Relaxed structures: PtSSe on WTeSe

In the stack, the two sheets are strained by up to about 3% to share a cell.

The stack (Pt12S12Se25Te13W13), relaxed in r2SCAN+rVV10:
75
Lattice="12.4123 0 0 -6.2061 10.7493 0 0 0 23.5554" pbc="T T F"
Te 5.251 0.275 7.008
Te 8.593 1.103 7.009
Te -0.478 1.929 7.009
Te 2.864 2.756 7.009
Te 6.206 3.583 7.009
Te 9.548 4.41 7.009
Te 0.477 5.237 7.009
Te 3.819 6.064 7.009
Te 7.161 6.891 7.009
Te -1.91 7.717 7.008
Te 1.432 8.544 7.008
Te 4.774 9.371 7.009
Te -4.297 10.198 7.009
W 0 0 8.859
W 3.343 0.827 8.856
W 6.685 1.655 8.857
W 10.026 2.481 8.858
W 0.955 3.307 8.858
W 4.297 4.133 8.858
W 7.637 4.962 8.857
W -1.433 5.788 8.856
W 1.909 6.613 8.856
W 5.25 7.441 8.857
W -3.82 8.27 8.856
W -0.477 9.096 8.854
W 2.865 9.922 8.857
Se 5.256 0.277 10.459
Se 8.594 1.1 10.465
Se -0.478 1.929 10.467
Se 2.866 2.757 10.467
Se 6.207 3.584 10.468
Se 9.544 4.413 10.464
Se 0.473 5.236 10.461
Se 3.818 6.06 10.466
Se 7.16 6.892 10.465
Se -1.911 7.721 10.455
Se 1.433 8.539 10.457
Se 4.775 9.369 10.466
Se -4.295 10.201 10.463
Se 4.444 0.17 13.969
Se 10.653 0.172 13.963
Se 1.345 1.962 13.962
Se 7.548 1.965 13.964
Se -1.756 3.752 13.964
Se 4.448 3.754 13.962
Se 1.35 5.546 13.968
Se 7.551 5.542 13.964
Se -1.758 7.334 13.972
Se 4.449 7.338 13.963
Se -4.864 9.123 13.965
Se 1.344 9.132 13.97
Pt 0.311 0.17 15.331
Pt 6.517 0.171 15.334
Pt 3.413 1.962 15.332
Pt 9.619 1.961 15.331
Pt 0.31 3.753 15.332
Pt 6.516 3.753 15.333
Pt -2.792 5.544 15.334
Pt 3.415 5.545 15.333
Pt 0.311 7.336 15.335
Pt 6.516 7.336 15.332
Pt -2.794 9.128 15.334
Pt 3.414 9.128 15.333
S 2.378 0.17 16.565
S 8.584 0.171 16.566
S -0.725 1.961 16.566
S 5.48 1.962 16.567
S 2.378 3.754 16.567
S 8.583 3.753 16.567
S -0.725 5.545 16.566
S 5.482 5.545 16.567
S -3.828 7.334 16.567
S 2.379 7.336 16.567
S -0.725 9.128 16.566
S 5.481 9.128 16.566
